Relaxed structures from a DFT study of C on O's site next to Hf on Si's site in SiO2 (P3221)

They can include metastable forms, forms that only their symmetry keeps from distorting, and reference structures, such as a clean host or a free molecule. Many lattices were held, and may come from another functional. Learned potentials proposed many of the starting structures, and made any amorphous part.

A supercell with the defect (1 C, 1 Hf, 47 O and 23 Si atoms, charge +1, net moment 1 μB), relaxed in r2SCAN:
72
Lattice="0 -8.5203 -5.416 0 8.5203 -5.416 9.8384 0 -5.416" pbc="T T T"
O 8.324 0.62 -13.745
O 8.686 3.182 -13.298
O 6.337 -0.896 -13.227
Si 9.678 4.244 -12.599
Si 7.42 0.114 -12.516
O 8.786 5.448 -11.959
O 8.313 -3.126 -11.825
O 6.76 1.384 -11.787
O 3.402 -0.693 -11.516
O 8.284 -0.61 -11.381
O 5.885 3.77 -11.282
Si 8.717 6.668 -10.913
Si 3.771 -2.096 -10.83
Si 8.636 -2.028 -10.7
Si 6.421 2.406 -10.598
O 2.698 2.504 -10.363
O 7.61 -6.125 -10.174
O 5.22 -1.971 -10.149
O 2.65 -2.549 -9.757
O 5.23 1.743 -9.749
O 0.303 1.845 -9.664
O 7.707 6.181 -9.65
O 7.709 2.777 -9.56
O 7.725 -2.37 -9.414
Si 1.206 -2.121 -9.159
Si 3.747 2.059 -9.189
Si 8.681 -6.487 -9.022
Si 6.217 6.536 -8.987
Si 6.196 -2.353 -8.927
Si 8.864 1.715 -8.776
O 0.301 -3.357 -8.673
O 7.963 0.398 -8.521
O 3.269 0.707 -8.459
O 5.816 -3.801 -8.335
O 5.987 5.05 -8.274
O 3.935 3.287 -8.145
Hf 8.362 4.607 -8.131
O 1.399 -1.064 -7.956
O 6.049 -1.234 -7.759
O 3.999 -5.542 -7.683
C 9.306 2.819 -7.419
Si 7.031 -0.059 -7.273
Si 2.361 0.044 -7.297
Si 4.839 4.297 -7.295
Si 4.909 -4.335 -7.111
O 6.181 1.16 -6.666
O 3.962 -3.145 -6.582
O 1.52 1.235 -6.622
O 3.852 5.364 -6.639
O 1.343 -7.731 -6.477
O 0.464 -5.393 -6.537
O 5.762 3.622 -6.165
O 3.255 -0.646 -6.138
O 8.007 -0.559 -6.09
O 0.635 3.583 -5.941
Si 1.239 -6.451 -5.53
Si 3.773 -2.006 -5.463
Si 6.17 2.226 -5.45
Si 1.263 2.21 -5.372
O 0.316 7.083 -4.927
O 0.331 -1.995 -4.803
O 5.18 -1.644 -4.715
O 2.601 2.575 -4.538
O 0.195 1.437 -4.425
O 2.808 -2.602 -4.316
O 5.1 1.776 -4.342
Si 1.359 -2.418 -3.634
Si 3.728 1.995 -3.528
O 3.235 0.571 -2.962
O 0.871 -3.769 -2.901
O 1.458 -1.297 -2.483
Si 2.378 -0.166 -1.812

A supercell with the defect (1 C, 1 Hf, 47 O and 23 Si atoms, charge +1, net moment 1 μB), relaxed in HSE06:
72
Lattice="0 -8.5203 -5.416 0 8.5203 -5.416 9.8384 0 -5.416" pbc="T T T"
O 8.328 0.642 -13.741
O 8.694 3.2 -13.311
O 6.35 -0.887 -13.24
Si 9.688 4.244 -12.595
Si 7.431 0.114 -12.521
O 8.801 5.439 -11.944
O 8.313 -3.15 -11.815
O 6.773 1.367 -11.769
O 3.395 -0.712 -11.529
O 8.3 -0.63 -11.409
O 5.9 3.755 -11.296
Si 8.71 6.659 -10.906
Si 3.754 -2.108 -10.832
Si 8.629 -2.038 -10.706
Si 6.422 2.398 -10.597
O 2.688 2.502 -10.36
O 7.591 -6.117 -10.163
O 5.191 -1.975 -10.139
O 2.624 -2.553 -9.77
O 5.22 1.746 -9.762
O 0.287 1.862 -9.684
O 7.701 2.769 -9.554
O 7.698 6.17 -9.65
O 7.703 -2.353 -9.43
Si 1.196 -2.108 -9.156
Si 3.744 2.066 -9.194
Si 8.676 -6.472 -9.026
Si 6.216 6.535 -8.984
Si 6.183 -2.342 -8.93
Si 8.861 1.718 -8.779
O 0.288 -3.332 -8.657
O 7.973 0.403 -8.503
O 3.274 0.723 -8.45
O 5.822 -3.787 -8.327
O 5.987 5.061 -8.258
O 3.943 3.299 -8.162
Hf 8.367 4.61 -8.122
O 1.413 -1.052 -7.963
O 6.042 -1.218 -7.773
O 4.011 -5.534 -7.69
C 9.324 2.83 -7.437
Si 7.032 -0.061 -7.271
Si 2.377 0.045 -7.295
Si 4.839 4.296 -7.297
Si 4.921 -4.336 -7.112
O 6.19 1.154 -6.657
O 0.476 -5.403 -6.559
O 3.974 -3.159 -6.568
O 1.542 1.223 -6.602
O 3.846 5.345 -6.629
O 1.349 -7.736 -6.471
O 3.271 -0.662 -6.153
O 5.759 3.61 -6.177
O 7.991 -0.582 -6.092
O 0.639 3.565 -5.948
Si 1.237 -6.451 -5.537
Si 3.774 -2.016 -5.462
Si 6.163 2.224 -5.451
Si 1.262 2.201 -5.365
O 0.297 7.094 -4.915
O 0.316 -2.013 -4.796
O 5.169 -1.655 -4.701
O 2.584 2.577 -4.518
O 0.185 1.434 -4.43
O 5.083 1.781 -4.355
O 2.793 -2.603 -4.331
Si 1.355 -2.415 -3.637
Si 3.725 2.002 -3.525
O 0.884 -3.757 -2.883
O 3.243 0.582 -2.949
O 1.461 -1.28 -2.506
Si 2.38 -0.164 -1.817

A supercell with the defect (1 C, 1 Hf, 47 O and 23 Si atoms, charge +1, net moment 1 μB), relaxed in PBEsol:
72
Lattice="0 -8.5203 -5.416 0 8.5203 -5.416 9.8384 0 -5.416" pbc="T T T"
O 8.314 0.594 -13.768
O 8.676 3.164 -13.278
O 6.314 -0.902 -13.204
Si 9.678 4.24 -12.595
Si 7.417 0.113 -12.513
O 8.778 5.459 -11.978
O 8.295 -3.119 -11.85
O 6.761 1.403 -11.798
O 3.382 -0.668 -11.484
O 8.295 -0.594 -11.367
O 5.881 3.79 -11.26
Si 8.727 6.68 -10.919
Si 3.77 -2.09 -10.824
Si 8.641 -2.033 -10.708
Si 6.428 2.414 -10.588
O 2.715 2.505 -10.381
O 7.644 -6.108 -10.199
O 5.236 -1.961 -10.16
O 2.663 -2.572 -9.736
O 5.246 1.727 -9.731
O 7.712 6.19 -9.653
O 0.33 1.822 -9.639
O 7.722 2.794 -9.55
O 7.746 -2.386 -9.404
Si 1.205 -2.131 -9.158
Si 3.749 2.048 -9.188
Si 8.689 -6.497 -9.021
Si 6.216 6.542 -8.988
Si 6.204 -2.361 -8.926
Si 8.879 1.722 -8.75
O 0.282 -3.37 -8.689
O 7.966 0.392 -8.539
O 3.263 0.68 -8.476
O 5.823 -3.824 -8.347
O 5.985 5.037 -8.292
Hf 8.339 4.601 -8.151
O 3.915 3.277 -8.13
O 1.376 -1.082 -7.934
O 3.993 -5.562 -7.661
O 6.045 -1.244 -7.746
C 9.304 2.845 -7.399
Si 7.033 -0.052 -7.277
Si 2.345 0.044 -7.296
Si 4.831 4.3 -7.295
Si 4.907 -4.338 -7.11
O 6.169 1.176 -6.686
O 3.836 5.386 -6.66
O 3.95 -3.133 -6.607
O 1.502 1.255 -6.643
O 1.318 -7.708 -6.525
O 0.428 -5.371 -6.497
O 3.241 -0.627 -6.118
O 8.018 -0.527 -6.081
O 5.756 3.645 -6.144
O 0.639 3.606 -5.916
Si 1.243 -6.455 -5.528
Si 3.774 -2.002 -5.467
Si 6.184 2.235 -5.452
Si 1.271 2.217 -5.366
O 0.34 7.099 -4.943
O 0.351 -2.01 -4.831
O 5.189 -1.622 -4.731
O 2.63 2.581 -4.551
O 0.216 1.43 -4.407
O 2.829 -2.629 -4.307
O 5.138 1.762 -4.319
Si 1.365 -2.438 -3.641
Si 3.745 1.981 -3.526
O 3.249 0.539 -2.981
O 0.876 -3.803 -2.917
O 1.446 -1.318 -2.476
Si 2.372 -0.172 -1.819

A supercell with the defect (1 C, 1 Hf, 47 O and 23 Si atoms, charge +1, net moment 1 μB), relaxed in RPBE:
72
Lattice="0 -8.5203 -5.416 0 8.5203 -5.416 9.8384 0 -5.416" pbc="T T T"
O 8.294 0.574 -13.784
O 6.275 -0.917 -13.2
O 8.664 3.139 -13.244
Si 9.668 4.243 -12.597
Si 7.383 0.109 -12.523
O 8.757 5.466 -11.987
O 8.289 -3.107 -11.836
O 6.7 1.406 -11.835
O 3.412 -0.647 -11.495
O 8.27 -0.57 -11.357
O 5.867 3.809 -11.259
Si 8.727 6.682 -10.914
Si 3.789 -2.069 -10.817
Si 8.645 -2.012 -10.703
Si 6.42 2.418 -10.604
O 2.728 2.515 -10.375
O 7.659 -6.082 -10.201
O 5.276 -1.936 -10.186
O 2.706 -2.538 -9.691
O 5.26 1.732 -9.707
O 0.339 1.819 -9.624
O 7.748 2.779 -9.59
O 7.707 6.184 -9.644
O 7.773 -2.393 -9.383
Si 3.75 2.031 -9.174
Si 1.222 -2.136 -9.136
Si 8.689 -6.505 -9.013
Si 6.193 6.522 -8.989
Si 6.218 -2.355 -8.928
Si 8.908 1.711 -8.77
O 0.333 -3.403 -8.668
O 8.001 0.376 -8.537
O 3.27 0.635 -8.497
O 5.81 -3.823 -8.362
O 5.947 5.015 -8.295
O 3.878 3.24 -8.078
Hf 8.367 4.597 -8.139
O 1.339 -1.08 -7.902
O 3.979 -5.571 -7.659
O 6.049 -1.235 -7.744
C 9.31 2.822 -7.398
Si 2.335 0.047 -7.296
Si 7.047 -0.044 -7.275
Si 4.8 4.289 -7.27
Si 4.888 -4.331 -7.118
O 6.18 1.199 -6.701
O 1.507 1.295 -6.681
O 3.909 -3.126 -6.634
O 3.801 5.383 -6.642
O 1.313 -7.72 -6.507
O 0.456 -5.36 -6.504
O 3.221 -0.609 -6.094
O 8.027 -0.509 -6.062
O 5.729 3.657 -6.101
O 0.655 3.642 -5.908
Si 1.252 -6.452 -5.52
Si 3.759 -2.003 -5.472
Si 1.301 2.243 -5.382
Si 6.19 2.237 -5.441
O 0.37 -1.975 -4.852
O 0.35 7.075 -4.934
O 5.191 -1.628 -4.755
O 2.68 2.611 -4.591
O 0.272 1.426 -4.404
O 2.835 -2.649 -4.299
O 5.171 1.719 -4.294
Si 1.36 -2.44 -3.647
Si 3.756 1.974 -3.536
O 0.847 -3.817 -2.951
O 3.219 0.534 -3.012
O 1.437 -1.335 -2.459
Si 2.369 -0.174 -1.821
